Relaxed structures: Mo(110) on S-ended Ti2SC(0001) (211 MAX structure)

The metal film is strained to fit the substrate, and the learned potential PET-MAD placed it. DFT then relaxed the substrate's upper half and the film's two nearest planes, with the rest of the film rigid.

The substrate's slab alone (10 C, 10 S and 20 Ti atoms), relaxed in r2SCAN+rVV10:
40
Lattice="4.7932 -2.7673 0 1.5977 8.302 0 0 0 29.1748" pbc="T T F"
Ti 3.195 -1.845 5.5
Ti 1.597 0.923 5.5
Ti 4.793 0.923 5.5
Ti 3.195 3.69 5.5
Ti 1.597 6.457 5.5
C 0 0 6.503
C 3.195 0 6.503
C 1.598 2.768 6.503
C 4.793 2.768 6.503
C 3.195 5.535 6.503
Ti 1.598 -0.922 7.686
Ti 4.793 -0.922 7.686
Ti 3.196 1.845 7.686
Ti 1.598 4.612 7.686
Ti 4.793 4.612 7.686
S 3.195 -1.845 9.363
S 1.598 0.922 9.363
S 4.793 0.922 9.363
S 3.196 3.69 9.363
S 1.598 6.457 9.363
Ti 1.598 -0.922 11.053
Ti 4.793 -0.923 11.053
Ti 3.195 1.845 11.053
Ti 1.598 4.612 11.053
Ti 4.793 4.612 11.053
C 0 0 12.146
C 3.195 0 12.146
C 1.597 2.767 12.146
C 4.793 2.767 12.146
C 3.195 5.534 12.146
Ti 3.194 -1.845 13.4
Ti 1.597 0.922 13.4
Ti 4.792 0.922 13.4
Ti 3.195 3.69 13.4
Ti 1.597 6.457 13.4
S 1.597 -0.922 14.904
S 4.793 -0.923 14.904
S 3.195 1.845 14.904
S 1.597 4.612 14.904
S 4.793 4.612 14.904

The strained film alone (24 Mo atoms), relaxed in r2SCAN+rVV10:
24
Lattice="4.7932 -2.7673 0 1.5977 8.302 0 0 0 29.1748" pbc="T T F"
Mo 4.194 0.262 17.37
Mo 1.798 1.646 17.37
Mo 4.727 3.029 17.37
Mo 2.33 4.413 17.37
Mo 5.26 5.797 17.37
Mo 2.863 7.18 17.37
Mo 2.73 -0.431 19.428
Mo 0.333 0.953 19.428
Mo 3.262 2.336 19.428
Mo 0.865 3.72 19.428
Mo 3.795 5.104 19.428
Mo 1.398 6.487 19.428
Mo 4.195 0.262 21.617
Mo 1.799 1.645 21.617
Mo 4.728 3.029 21.617
Mo 2.331 4.413 21.617
Mo 5.261 5.796 21.617
Mo 2.864 7.18 21.617
Mo 2.731 -0.43 23.84
Mo 0.334 0.953 23.84
Mo 3.263 2.337 23.84
Mo 0.867 3.721 23.84
Mo 3.796 5.104 23.84
Mo 1.399 6.488 23.84
